Relaxed point defects in Mg2Cd2TeSe3 (C2)

Each is one defect in a periodic cell, named by the atoms that it adds and removes. Nearby atoms may have rearranged, and its site needn't be the most stable one. Unless it was free, the lattice is the bulk crystal's, which may come from another functional.

One Se vacancy (Cd12Mg12Se17Te6, charge +2), relaxed in r2SCAN+rVV10:
47
Lattice="4.1003 -9.1919 5.4937 4.1003 9.1919 5.4937 -5.4714 0 10.9702" pbc="T T T"
Mg 0.158 -0.454 2.412
Se 1.407 -1.7 4.149
Te 4.059 1.469 5.458
Te 4.097 -4.615 5.552
Cd 1.972 -6.334 6.141
Cd 1.946 6.052 6.214
Cd 1.936 -0.157 6.259
Se -0.036 1.465 6.914
Mg -1.987 0.002 7.624
Mg 4.792 3.035 7.643
Mg 4.831 -2.981 7.665
Se 2.719 -1.69 8.247
Se 2.739 4.451 8.181
Se 2.699 -7.755 8.257
Mg 0.686 -3.145 8.734
Mg 0.68 3.068 8.748
Se -1.32 -1.686 9.442
Se 5.471 1.439 9.513
Se 5.393 -4.601 9.569
Se -1.233 4.576 9.556
Cd 3.447 -0.107 10.24
Cd 3.427 -6.258 10.315
Cd 3.457 5.87 10.3
Te 1.415 7.666 10.937
Te 1.348 -4.553 11.019
Te 1.315 1.575 10.981
Cd -0.199 -0.618 11.5
Cd -0.74 -6.284 11.652
Cd -0.739 6.089 11.71
Se 4.08 -1.518 12.404
Se 4.076 4.422 12.408
Mg 2.182 -3.03 13.17
Mg 2.071 3.051 13.185
Se 0.008 -7.86 13.672
Se 0.035 4.503 13.692
Se 0.015 -1.779 13.787
Mg -2.115 -3.122 14.291
Mg 4.718 0.058 14.316
Mg -1.95 3.536 14.813
Se 2.73 1.458 15.04
Cd 0.62 -5.868 15.172
Cd 0.761 -0.137 15.736
Cd 0.82 5.946 15.792
Te -1.318 7.653 16.419
Se 1.338 -1.566 17.896
Se 1.335 4.464 17.911
Mg 1.992 0.038 19.777

One Se vacancy (Cd12Mg12Se17Te6, charge -2), relaxed in r2SCAN+rVV10:
47
Lattice="4.1003 -9.1919 5.4937 4.1003 9.1919 5.4937 -5.4714 0 10.9702" pbc="T T T"
Mg 0.719 0.328 2.498
Se 1.455 -1.634 4.068
Se 1.419 4.599 4.083
Cd -0.37 2.273 4.181
Te 4.051 1.546 5.427
Te 3.856 -4.865 5.656
Te 4.096 7.908 5.697
Cd 1.919 -0.132 6.241
Cd 2.019 6.062 6.191
Se -0.039 1.483 6.977
Mg 4.799 -3.129 7.625
Mg 4.809 3.061 7.629
Mg -1.987 0.011 7.651
Se 2.735 -1.701 8.23
Se 2.736 4.473 8.231
Mg 0.671 -3.13 8.837
Mg 0.661 3.062 8.832
Se 5.509 1.481 9.484
Se -1.359 4.524 9.548
Se -1.323 -1.618 9.561
Cd 3.55 -0.133 10.22
Cd 3.459 6.05 10.278
Te 1.606 -4.866 10.807
Te 1.386 7.901 10.762
Te 1.417 1.544 11.033
Cd -0.66 6.132 11.581
Cd -0.669 -6.239 11.654
Cd -0.702 -0.161 11.726
Cd 5.85 2.255 12.28
Se 4.01 -1.636 12.392
Se -2.67 1.501 12.396
Se 4.052 4.588 12.385
Mg 2.078 -3.211 13.009
Mg 2.081 3.193 13.182
Se 0 -7.822 13.716
Se -0.004 -1.826 13.715
Se -0.002 4.627 13.715
Mg 4.746 0.321 13.965
Mg -2.088 3.197 14.252
Mg -2.085 -3.21 14.422
Se 2.663 1.495 15.035
Cd 0.694 -0.166 15.706
Cd 0.662 -6.232 15.777
Cd 0.664 6.13 15.848
Se 1.324 -1.619 17.87
Se 1.357 4.522 17.882
Mg 1.988 0.011 19.78

One Te vacancy (Cd12Mg12Se18Te5, charge -1, atomic moments summing to 0.4 μB), relaxed in r2SCAN+rVV10:
47
Lattice="4.1003 -9.1919 5.4937 4.1003 9.1919 5.4937 -5.4714 0 10.9702" pbc="T T T"
Mg 0.718 0.022 2.179
Se 1.418 4.468 4.029
Se 1.395 -1.657 4.062
Cd 2.572 -5.701 5.71
Cd 1.983 -0.178 6.216
Cd 1.968 5.942 6.21
Se 0.122 -4.725 6.85
Se -0.05 1.441 6.913
Mg 4.931 -3.348 7.43
Mg 4.775 3.032 7.715
Mg -2.116 0.119 7.772
Se 2.776 -7.632 7.968
Se 2.861 -1.858 8.105
Se 2.661 4.413 8.288
Mg 0.676 -3.09 8.746
Mg 0.541 3.042 8.862
Se -1.321 -1.623 9.528
Se 5.525 1.468 9.592
Cd 3.458 -6.339 10.18
Cd 3.542 -0.233 10.164
Cd 3.43 5.994 10.322
Te 1.367 -4.615 10.972
Te 1.362 1.395 10.971
Te 1.368 7.795 10.974
Cd -0.698 5.995 11.623
Cd -0.724 -6.343 11.763
Cd -0.823 -0.225 11.781
Se -2.805 1.48 12.346
Se 4.05 -1.625 12.419
Mg 2.189 3.04 13.082
Mg 2.051 -3.089 13.202
Se 0.072 4.415 13.657
Se -0.137 -1.857 13.84
Se -0.035 -7.622 13.98
Mg 4.851 0.115 14.175
Mg -2.044 3.036 14.228
Mg -2.187 -3.366 14.522
Se 2.785 1.439 15.029
Se 2.609 -4.723 15.097
Cd 0.752 -0.179 15.727
Cd 0.763 5.941 15.738
Cd 0.143 -5.669 16.24
Te -1.368 1.518 16.455
Te -1.369 7.615 16.459
Se 1.349 -1.643 17.887
Se 1.315 4.463 17.917
Mg 2.023 0.031 19.772

One Mg vacancy (Cd12Mg11Se18Te6, charge -2), relaxed in r2SCAN+rVV10:
47
Lattice="4.1003 -9.1919 5.4937 4.1003 9.1919 5.4937 -5.4714 0 10.9702" pbc="T T T"
Se 1.345 -1.546 3.946
Se 1.392 4.494 4.063
Te 4.073 1.528 5.497
Te 4.168 7.826 5.717
Cd 1.954 -0.25 6.108
Cd 2.116 6.047 6.133
Cd 2.013 -6.329 6.313
Se -0.021 1.439 6.904
Mg 4.814 -3.102 7.665
Mg -2.015 -0.001 7.657
Mg 4.822 3.072 7.669
Se 2.821 -7.944 8.165
Se 2.741 -1.694 8.238
Se 2.734 4.449 8.221
Mg 0.644 -3.06 8.811
Mg 0.659 3.07 8.769
Se -1.343 -1.613 9.549
Se 5.521 1.462 9.548
Se -1.344 4.512 9.524
Cd 3.451 -6.392 10.14
Cd 3.578 6.024 10.233
Cd 3.51 -0.143 10.266
Te 1.394 -4.625 10.97
Te 1.371 1.532 10.97
Te 1.368 7.648 10.964
Cd -0.761 -6.266 11.708
Cd -0.835 -0.067 11.716
Cd -0.74 5.971 11.687
Se 4.087 -1.622 12.415
Se -2.867 1.386 12.428
Se 4.065 4.52 12.417
Mg 2.084 -3.05 13.142
Mg 2.073 3.082 13.162
Se -0.008 -7.825 13.723
Se -0.013 -1.694 13.706
Se -0.021 4.438 13.739
Mg -2.119 3.007 14.205
Mg -2.167 -3.01 14.307
Mg 4.8 0.058 14.268
Se 2.746 1.445 15.039
Cd 0.776 -6.338 15.831
Cd 0.71 -0.158 15.754
Cd 0.597 6.086 15.76
Te -1.376 -4.609 16.433
Se 1.336 -1.617 17.923
Se 1.326 4.538 17.878
Mg 2.053 -0.075 19.89

One interstitial Se atom (Cd12Mg12Se19Te6, charge -2), relaxed in r2SCAN+rVV10:
49
Lattice="4.1003 -9.1919 5.4937 4.1003 9.1919 5.4937 -5.4714 0 10.9702" pbc="T T T"
Mg 0.911 0.774 2.477
Se 1.357 -1.409 4.067
Te 3.938 1.669 5.436
Cd 2.004 -6.457 6.155
Cd 1.989 -0.167 6.303
Cd 2.355 6.42 6.561
Se -0.123 1.367 7.004
Mg 4.829 -3.411 7.655
Mg -2.138 -0.064 7.656
Mg 4.799 2.95 7.71
Se 2.321 -8.114 8.169
Se 2.773 -1.868 8.185
Se 2.765 4.443 8.277
Se 4.882 -5.929 8.726
Mg 0.657 -3.161 8.741
Mg 0.637 3.079 8.773
Se -1.299 -1.68 9.443
Se 6.571 -3.108 9.478
Se 5.579 1.23 9.463
Se -1.417 4.409 9.496
Cd 3.586 -0.345 10.199
Cd 3 -6.634 10.325
Cd 3.514 6.082 10.256
Te 1.557 1.497 10.863
Te 1.272 7.62 10.936
Te 1.138 -4.71 10.995
Cd -0.638 -0.125 11.489
Cd -0.894 5.969 11.622
Cd -0.943 -6.419 11.806
Se 4.122 4.484 12.307
Se 3.952 -1.794 12.408
Se -2.331 1.65 12.351
Mg 1.95 -3.191 13.147
Mg 2.085 3.115 13.053
Se -0.098 -1.714 13.558
Se -0.205 -8.059 13.738
Se 0.092 4.558 13.678
Mg -2.243 -2.973 14.186
Mg 4.358 -0.139 14.283
Mg -2.187 3.552 14.378
Se 2.57 1.518 14.996
Cd 0.494 -0.046 15.54
Cd 0.645 -6.457 15.723
Cd 0.65 6.111 15.776
Te -1.48 -4.663 16.234
Te -0.93 8.125 16.904
Se 1.142 -1.624 17.508
Se 1.202 4.502 17.871
Mg 1.893 -0.641 19.864

One interstitial Se atom (Cd12Mg12Se19Te6, charge -1, atomic moments summing to 0.6 μB), loosely relaxed in r2SCAN+rVV10:
49
Lattice="4.1003 -9.1919 5.4937 4.1003 9.1919 5.4937 -5.4714 0 10.9702" pbc="T T T"
Mg 0.845 0.623 2.407
Se 1.34 -1.435 4.015
Se 2.419 5.723 4.086
Te 3.969 1.614 5.444
Cd 2.014 -6.374 6.128
Cd 1.986 -0.191 6.26
Cd 2.211 6.329 6.608
Se -0.1 1.352 7.006
Mg 4.828 -3.288 7.624
Mg -2.121 -0.062 7.678
Mg 4.783 2.988 7.683
Se 2.412 -8.01 8.166
Se 2.761 -1.828 8.196
Se 2.742 4.416 8.319
Se 4.881 -5.773 8.741
Mg 0.651 -3.142 8.755
Mg 0.617 3.06 8.792
Se -1.345 -1.71 9.462
Se 5.532 1.3 9.475
Se -1.405 4.442 9.507
Cd 3.521 -0.263 10.194
Cd 3.504 6.07 10.265
Cd 3.049 -6.581 10.384
Te 1.47 1.496 10.903
Te 1.297 7.64 10.946
Te 1.179 -4.661 11.008
Cd -0.668 -0.192 11.521
Cd -0.831 5.957 11.639
Cd -0.916 -6.36 11.772
Se -2.471 1.541 12.296
Se 4.129 4.499 12.322
Se 3.939 -1.708 12.407
Mg 2.132 3.086 13.063
Mg 1.971 -3.147 13.164
Se -0.075 -1.694 13.624
Se 0.097 4.473 13.641
Se -0.158 -7.98 13.714
Mg -2.226 -2.968 14.164
Mg 4.462 -0.099 14.292
Mg -2.112 3.295 14.265
Se 2.629 1.504 15.012
Cd 0.575 -0.065 15.614
Cd 0.642 -6.372 15.688
Cd 0.619 6.026 15.729
Te -1.463 -4.601 16.24
Te -1.096 7.995 16.757
Se 1.213 -1.625 17.632
Se 1.205 4.513 17.862
Mg 1.921 -0.405 19.804

One interstitial Te atom (Cd12Mg12Se18Te7, charge -2), loosely relaxed in r2SCAN+rVV10:
49
Lattice="4.1003 -9.1919 5.4937 4.1003 9.1919 5.4937 -5.4714 0 10.9702" pbc="T T T"
Mg 0.697 0.361 2.142
Se 0.852 -1.452 4.111
Se 1.51 4.576 4.416
Te 3.545 -4.065 4.98
Te 4.157 1.484 5.765
Cd 2.092 -6.144 6.19
Cd 1.992 -0.285 6.182
Cd 2.173 6.117 6.396
Se -0.036 1.383 6.908
Mg 4.811 -3.553 7.55
Mg -2.088 0.045 7.624
Mg 4.93 3.213 7.78
Se 2.832 -1.86 8.196
Se 2.545 -7.715 8.297
Se 2.759 4.438 8.364
Mg 0.703 2.97 8.749
Mg 0.675 -3.082 8.775
Se -1.326 -1.63 9.423
Se -1.283 4.4 9.448
Se 5.576 1.485 9.571
Cd 3.594 -0.212 10.126
Cd 3.558 -6.237 10.283
Cd 3.25 5.979 10.477
Te 1.477 1.46 10.914
Te 1.379 -4.602 10.966
Te 1.059 7.605 11.083
Cd -0.874 -6.147 11.584
Cd -0.402 -0.439 11.623
Cd -1.005 5.763 11.722
Se -2.797 -4.44 12.315
Te -3.862 3.023 12.348
Se 4.209 -1.484 12.402
Se 3.997 4.451 12.498
Mg 2.423 -3.137 13.076
Mg 2.014 3 13.154
Se -2.238 0.194 13.309
Se -0.12 -7.776 13.559
Se 0.34 -1.977 13.717
Se -0.1 4.287 13.73
Mg -2.385 -2.294 13.915
Mg 4.647 0.049 14.4
Mg -2.116 2.762 14.401
Cd 0.274 -5.691 15.139
Se 2.599 1.427 15.067
Cd 0.676 6.006 15.58
Cd 0.618 -0.312 15.724
Te -1.277 7.822 16.46
Se 1.169 -1.77 17.938
Mg 1.963 -0.057 19.693

One interstitial Te atom (Cd12Mg12Se18Te7, charge -1, atomic moments summing to 0.6 μB), relaxed in r2SCAN+rVV10:
49
Lattice="4.1003 -9.1919 5.4937 4.1003 9.1919 5.4937 -5.4714 0 10.9702" pbc="T T T"
Mg 0.613 0.169 2.222
Se 0.983 -1.544 4.171
Se 1.451 4.535 4.322
Te 3.715 -4.184 5.122
Te 4.146 1.519 5.75
Cd 2.049 -6.19 6.2
Cd 2 -0.235 6.238
Cd 2.093 6.101 6.324
Se -0.049 1.393 6.906
Mg 4.837 -3.449 7.611
Mg -2.078 0.022 7.62
Mg 4.905 3.218 7.777
Se 2.816 -1.832 8.214
Se 2.541 -7.755 8.301
Se 2.732 4.452 8.3
Mg 0.681 3.001 8.732
Mg 0.664 -3.079 8.76
Se -1.344 -1.646 9.435
Se -1.263 4.485 9.444
Se 5.559 1.498 9.564
Cd 3.566 -0.173 10.132
Cd 3.49 -6.266 10.284
Cd 3.269 5.929 10.431
Te 1.447 1.499 10.902
Te 1.36 -4.581 10.966
Te 1.139 7.619 11.033
Cd -0.882 -6.132 11.581
Cd -0.427 -0.403 11.586
Cd -0.916 5.837 11.721
Te -3.822 2.736 12.221
Se -2.783 -4.438 12.396
Se 4.16 -1.485 12.381
Se 4.003 4.442 12.483
Mg 2.338 -3.087 13.068
Mg 2.003 3.007 13.148
Se -2.259 0.336 13.276
Se -0.116 -7.807 13.507
Se 0.264 -1.88 13.744
Se -0.093 4.324 13.734
Mg -2.306 -2.346 13.991
Mg 4.617 0.046 14.377
Mg -2.115 2.867 14.423
Cd 0.406 -5.764 15.053
Se 2.6 1.448 15.063
Cd 0.68 5.989 15.64
Cd 0.643 -0.253 15.784
Te -1.312 7.777 16.46
Se 1.216 -1.746 17.948
Mg 1.967 -0.032 19.721

Se in place of one Mg atom (Cd12Mg11Se19Te6, charge -2), loosely relaxed in r2SCAN+rVV10:
48
Lattice="4.1003 -9.1919 5.4937 4.1003 9.1919 5.4937 -5.4714 0 10.9702" pbc="T T T"
Se 1.792 -0.706 3.432
Se 1.227 -2.553 4.955
Te 4.145 7.86 5.637
Cd 2.084 0.051 6.041
Cd 2.08 6.105 6.018
Cd 2.02 -6.235 6.258
Se -0.092 1.432 6.791
Mg 4.758 -3.07 7.618
Mg -2.056 -0.017 7.583
Mg 4.906 3.254 7.727
Se 2.607 4.374 8.034
Se 2.813 -7.891 8.088
Se 2.751 -1.563 8.162
Mg 0.641 -2.979 8.628
Mg 0.571 3.006 8.684
Se 5.457 -4.678 9.493
Se -1.346 -1.582 9.476
Se 5.536 1.543 9.518
Se -1.357 4.504 9.458
Cd 3.387 -6.335 10.066
Cd 3.532 -0.084 10.205
Cd 2.934 5.68 10.266
Te 1.389 -4.509 10.86
Te 1.372 1.568 10.916
Te 1.169 7.697 10.9
Cd -0.889 5.968 11.643
Cd -0.741 -6.132 11.692
Cd -0.756 -0.106 11.669
Se 4.101 -1.562 12.348
Se -2.724 -4.482 12.392
Se -2.744 1.42 12.396
Se 3.941 4.397 12.476
Mg 2.138 -3.033 13.075
Mg 1.959 3.014 13.211
Se -0.01 -7.785 13.65
Se 0.092 -1.66 13.686
Se -0.055 4.501 13.691
Mg 4.782 0.14 14.174
Mg -2.114 3.057 14.216
Mg -2.146 -2.826 14.314
Se 2.765 1.482 15.078
Cd 0.739 -0.128 15.739
Cd 0.599 6.132 15.711
Cd 0.776 -6.359 15.784
Te -1.287 -4.608 16.377
Te -1.202 1.732 16.491
Se 1.271 -1.579 17.919
Mg 2.04 -0.009 19.832

Se in place of one Mg atom (Cd12Mg11Se19Te6, charge -4), loosely relaxed in r2SCAN+rVV10:
48
Lattice="4.1003 -9.1919 5.4937 4.1003 9.1919 5.4937 -5.4714 0 10.9702" pbc="T T T"
Se 0.779 -0.007 3.818
Cd -0.487 2.292 4.434
Se 1.706 -3.223 4.835
Te 4.034 1.577 5.571
Te 4.114 7.833 5.695
Cd 1.503 -5.64 6.005
Cd 2.056 5.995 5.959
Cd 1.86 -0.273 6.138
Se -0.04 1.555 7.114
Mg 4.815 -3.158 7.586
Mg 4.882 3.272 7.624
Se 2.23 -7.467 7.719
Mg -1.977 0.037 7.668
Se 2.788 4.656 8.15
Se 2.721 -1.739 8.217
Mg 0.588 -3.167 8.814
Mg 0.834 3.188 8.825
Se 5.376 -4.787 9.499
Se -1.335 -1.605 9.548
Se 5.498 1.614 9.454
Se -1.113 4.68 9.48
Cd 3.505 6.881 9.652
Cd 3.574 -0.093 10.128
Cd -2.82 2.784 10.22
Te 1.565 -4.759 10.875
Te 1.21 7.898 10.883
Te 1.471 1.562 10.993
Cd -0.62 -6.311 11.595
Cd -0.634 -0.165 11.68
Cd -0.749 6.073 11.733
Se 4.07 -1.613 12.279
Se -2.66 1.276 12.295
Se 3.434 4.799 12.529
Mg 2.129 -3.104 13.009
Mg 1.849 3.094 13.298
Se 0.036 -7.794 13.712
Se 0.07 -1.753 13.73
Se -0.267 4.457 13.774
Mg 4.601 0.19 14.073
Mg -2.271 2.879 14.206
Mg -1.792 -3.431 14.32
Se 2.56 1.403 15.061
Cd 0.586 6.137 15.7
Cd 0.583 -0.199 15.855
Te -0.862 -4.895 16.48
Se 1.471 4.531 17.713
Se 1.312 -1.547 18.033
Mg 2.046 0.093 19.937

Se in place of one Mg atom (Cd12Mg11Se19Te6, charge +1, atomic moments summing to 0.6 μB), loosely relaxed in r2SCAN+rVV10:
48
Lattice="4.1003 -9.1919 5.4937 4.1003 9.1919 5.4937 -5.4714 0 10.9702" pbc="T T T"
Se 0.851 0.335 2.574
Se 1.385 -1.733 4.128
Se 1.422 4.542 4.06
Te 4.086 -4.548 5.494
Te 4.139 7.701 5.577
Cd 1.956 -6.233 6.066
Cd 2.005 -0.162 6.233
Cd 2.01 5.991 6.229
Se -0.022 1.433 6.904
Mg 4.808 3.03 7.632
Mg 4.825 -3.031 7.691
Mg -2.008 0.001 7.659
Se 2.675 -7.69 8.235
Se 2.723 -1.701 8.25
Se 2.725 4.389 8.206
Mg 0.65 -3.078 8.786
Mg 0.629 3.052 8.782
Se -1.352 -1.646 9.51
Se 5.464 1.416 9.516
Se -1.326 4.537 9.533
Cd 3.51 -6.196 10.336
Cd 3.424 -0.139 10.267
Cd 3.369 5.879 10.27
Te 1.343 -4.59 10.983
Te 1.326 1.552 10.988
Te 1.372 7.666 10.969
Cd -0.689 -0.241 11.643
Cd -0.737 -6.315 11.663
Cd -0.74 5.986 11.697
Se -2.692 1.514 12.29
Se 4.071 -1.622 12.383
Se 4.064 4.484 12.417
Mg 2.085 -3.052 13.148
Mg 2.068 3.055 13.18
Se -0.002 -7.839 13.698
Se 0.001 -1.692 13.727
Se -0.005 4.449 13.727
Mg -2.057 -3.103 14.213
Mg 4.736 -0.054 14.267
Mg -2.081 3.084 14.292
Se 2.78 1.421 15.015
Cd 0.69 -6.179 15.606
Cd 0.766 -0.163 15.766
Cd 0.746 5.962 15.767
Te -1.376 1.496 16.42
Se 1.356 -1.612 17.928
Se 1.336 4.462 17.878
Mg 2.022 0.011 19.804

Se in place of one Mg atom (Cd12Mg11Se19Te6, charge -1, atomic moments summing to 0.6 μB), loosely relaxed in r2SCAN+rVV10:
48
Lattice="4.1003 -9.1919 5.4937 4.1003 9.1919 5.4937 -5.4714 0 10.9702" pbc="T T T"
Se 1.731 -0.646 2.688
Se 1.369 4.518 4.032
Se 1.351 -2.094 4.67
Te 4.021 1.508 5.458
Te 4.142 7.798 5.631
Cd 2.042 6.049 6.124
Cd 2.025 -6.21 6.243
Cd 1.927 -0.108 6.375
Se -0.115 1.49 6.868
Mg 4.78 -3.094 7.622
Mg 4.814 3.083 7.619
Mg -2.046 -0.003 7.65
Se 2.783 -7.868 8.086
Se 2.692 4.423 8.146
Se 2.743 -1.703 8.332
Mg 0.61 3.073 8.739
Mg 0.618 -3.052 8.82
Se -1.358 -1.596 9.531
Se 5.519 1.528 9.522
Se -1.321 4.564 9.507
Cd 3.408 -6.344 10.073
Cd 3.564 -0.105 10.278
Cd 3.128 5.806 10.336
Te 1.444 1.595 10.92
Te 1.24 7.72 10.946
Te 1.384 -4.599 10.973
Cd -0.666 -0.081 11.642
Cd -0.77 -6.229 11.669
Cd -0.825 6.001 11.699
Se -2.66 1.523 12.226
Se 4.119 -1.575 12.41
Se 4.006 4.491 12.479
Mg 2.142 -3.028 13.115
Mg 2.013 3.066 13.192
Se -0.023 -7.806 13.665
Se 0.078 -1.654 13.668
Se -0.063 4.457 13.719
Mg -2.146 -2.859 14.127
Mg 4.772 0.145 14.227
Mg -2.155 3.037 14.205
Se 2.701 1.454 15.05
Cd 0.722 -6.218 15.66
Cd 0.637 6.059 15.725
Cd 0.699 -0.165 15.767
Te -1.355 -4.531 16.335
Se 1.304 4.561 17.849
Se 1.288 -1.581 17.956
Mg 2.02 0.036 19.836

Se in place of one Mg atom (Cd12Mg11Se19Te6, charge -3, atomic moments summing to 0.7 μB), loosely relaxed in r2SCAN+rVV10:
48
Lattice="4.1003 -9.1919 5.4937 4.1003 9.1919 5.4937 -5.4714 0 10.9702" pbc="T T T"
Se 0.413 -0.164 3.785
Se 1.317 4.419 3.986
Se 1.941 -2.661 4.83
Te 4.028 1.547 5.485
Te 4.134 7.839 5.664
Cd 1.843 -0.181 6.043
Cd 2.097 6.011 5.97
Cd 1.787 -5.83 6.051
Se -0.046 1.563 7.105
Mg 4.716 -3.117 7.615
Mg -1.993 0.021 7.649
Mg 4.835 3.164 7.59
Se 2.404 -7.6 7.871
Se 2.78 4.592 8.161
Se 2.726 -1.625 8.27
Mg 0.656 -3.086 8.767
Mg 0.752 3.207 8.855
Se -1.328 -1.62 9.517
Se 5.521 1.589 9.468
Se -1.285 4.589 9.517
Cd 3.454 6.54 9.9
Cd 3.538 -6.709 10.086
Cd 3.579 -0.082 10.234
Cd -3.05 2.701 10.281
Te 1.504 -4.698 10.878
Te 1.454 1.587 10.989
Te 1.158 7.76 10.973
Cd -0.66 -6.287 11.612
Cd -0.693 -0.095 11.63
Cd -0.865 6.016 11.734
Se 4.128 -1.627 12.344
Se -2.754 1.254 12.383
Se 3.765 4.733 12.364
Mg 2.162 -3.099 13.031
Mg 2.02 3.134 13.215
Se 0.122 -1.695 13.642
Se 0.005 -7.82 13.681
Se -0.127 4.443 13.734
Mg -1.793 -3.286 14.168
Mg 4.695 0.102 14.19
Mg -2.186 2.95 14.16
Se 2.643 1.434 15.027
Cd 0.584 6.137 15.687
Cd 0.639 -0.173 15.775
Te -1.049 -4.813 16.417
Se 1.395 4.512 17.724
Se 1.232 -1.572 17.975
Mg 2.031 0.017 19.878

Te in place of one Mg atom (Cd12Mg11Se18Te7, charge +2), loosely relaxed in r2SCAN+rVV10:
48
Lattice="4.1003 -9.1919 5.4937 4.1003 9.1919 5.4937 -5.4714 0 10.9702" pbc="T T T"
Te 0.741 0.079 2.275
Se 1.43 4.549 4.065
Se 1.401 -1.832 4.176
Te 4.115 -4.582 5.54
Te 4.125 7.65 5.525
Cd 1.915 -6.181 6.053
Cd 2.003 -0.133 6.25
Cd 1.889 5.933 6.287
Se -0.027 1.443 6.893
Mg 4.801 3.032 7.613
Mg 4.823 -3.017 7.702
Mg -2.006 0.012 7.656
Se 2.563 -7.669 8.23
Se 2.72 -1.693 8.235
Se 2.731 4.389 8.217
Mg 0.652 -3.061 8.788
Mg 0.632 3.044 8.785
Se -1.329 -1.605 9.527
Se 5.456 1.444 9.519
Se -1.288 4.564 9.535
Cd 3.423 -0.126 10.237
Cd 3.512 -6.186 10.333
Cd 3.312 5.848 10.313
Te 1.347 -4.588 10.972
Te 1.364 1.58 10.996
Te 1.371 7.694 10.964
Cd -0.721 -6.311 11.668
Cd -0.585 -0.251 11.665
Cd -0.727 6.013 11.695
Se -2.601 1.526 12.236
Se 4.054 -1.59 12.369
Se 4.036 4.495 12.45
Mg 2.096 -3.059 13.141
Mg 2.044 3.067 13.206
Se 0.02 -7.817 13.714
Se -0.014 4.494 13.746
Se 0.021 -1.709 13.752
Mg -1.994 -3.154 14.257
Mg 4.647 -0.04 14.292
Mg -2.067 3.1 14.296
Se 2.723 1.436 15.047
Cd 0.737 -6.14 15.591
Cd 0.753 -0.185 15.798
Cd 0.895 5.911 15.773
Te -1.385 1.494 16.407
Se 1.349 4.46 17.909
Se 1.366 -1.611 17.97
Mg 2.003 0.112 19.737

Te in place of one Mg atom (Cd12Mg11Se18Te7, charge +1, atomic moments summing to 0.6 μB), loosely relaxed in r2SCAN+rVV10:
48
Lattice="4.1003 -9.1919 5.4937 4.1003 9.1919 5.4937 -5.4714 0 10.9702" pbc="T T T"
Te 0.876 0.364 2.657
Se 1.409 4.517 4.05
Se 1.426 -1.835 4.225
Te 4.116 -4.591 5.513
Te 4.124 7.704 5.56
Cd 1.926 -6.213 6.042
Cd 2.002 5.985 6.205
Cd 2.01 -0.165 6.278
Se -0.032 1.43 6.891
Mg 4.805 3.038 7.614
Mg 4.832 -3.041 7.692
Mg -2.011 0 7.657
Se 2.507 -7.635 8.248
Se 2.72 4.39 8.187
Se 2.737 -1.714 8.271
Mg 0.651 -3.079 8.785
Mg 0.632 3.045 8.767
Se -1.343 -1.64 9.504
Se 5.48 1.428 9.49
Se -1.303 4.547 9.527
Cd 3.475 -6.193 10.327
Cd 3.462 -0.132 10.262
Cd 3.321 5.857 10.273
Te 1.325 -4.579 10.993
Te 1.375 1.565 10.971
Te 1.362 7.681 10.96
Cd -0.605 -0.26 11.623
Cd -0.744 -6.315 11.659
Cd -0.739 5.994 11.698
Se -2.548 1.555 12.243
Se 4.067 -1.63 12.373
Se 4.045 4.495 12.42
Mg 2.088 -3.053 13.149
Mg 2.058 3.06 13.183
Se 0.001 -7.837 13.691
Se 0.001 -1.702 13.733
Se 0.009 4.475 13.731
Mg -2.021 -3.154 14.23
Mg 4.655 -0.056 14.272
Mg -2.058 3.106 14.28
Se 2.722 1.424 15.028
Cd 0.728 -6.185 15.59
Cd 0.73 -0.171 15.779
Cd 0.746 5.988 15.774
Te -1.402 1.501 16.415
Se 1.35 -1.615 17.925
Se 1.334 4.466 17.871
Mg 2.029 0.009 19.793

Mg in place of one Se atom (Cd12Mg13Se17Te6, charge +2), loosely relaxed in r2SCAN+rVV10:
48
Lattice="4.1003 -9.1919 5.4937 4.1003 9.1919 5.4937 -5.4714 0 10.9702" pbc="T T T"
Mg 1.079 -0.245 2.135
Se 1.381 4.505 4.011
Se 1.465 -1.657 4.16
Te 4.02 7.677 5.546
Te 4.042 -4.724 5.589
Cd 2.049 -0.052 6.236
Cd 2.004 5.85 6.221
Cd 2.408 -6.753 6.693
Se -0.065 1.512 6.69
Mg 4.841 -3.046 7.63
Mg -1.985 0.063 7.605
Mg 4.916 3.042 7.833
Se 2.764 -1.657 8.211
Se 2.761 4.356 8.252
Mg 0.612 3.032 8.679
Mg 0.603 -2.881 8.767
Mg 0.697 -6.208 8.865
Se -1.404 -1.535 9.534
Se -1.329 4.489 9.524
Se 5.605 1.49 9.777
Cd 3.489 -6.38 9.886
Cd 3.532 -0.106 10.21
Cd 3.49 5.962 10.185
Te 1.381 -4.577 10.935
Te 1.354 1.513 10.877
Te 1.427 7.685 10.915
Cd -0.723 5.999 11.633
Cd -0.724 -0.134 11.694
Cd -0.795 -6.231 11.821
Se 4.065 -1.696 12.309
Se -2.731 1.486 12.419
Se 4.088 4.516 12.466
Mg 1.928 3.148 12.99
Mg 2.103 -3.05 13.219
Se 0.009 -7.832 13.718
Se -0.007 -1.723 13.714
Se -0.05 4.522 13.719
Mg 4.625 -0.187 14.213
Mg -2.069 3.088 14.311
Mg -2.05 -3.155 14.368
Se 2.796 1.521 14.952
Cd 0.731 -6.257 15.734
Cd 0.606 -0.232 15.786
Cd 0.711 6.035 15.753
Te -1.29 1.617 16.523
Se 1.38 -1.599 17.893
Se 1.317 4.562 17.902
Mg 2.005 0.024 19.792
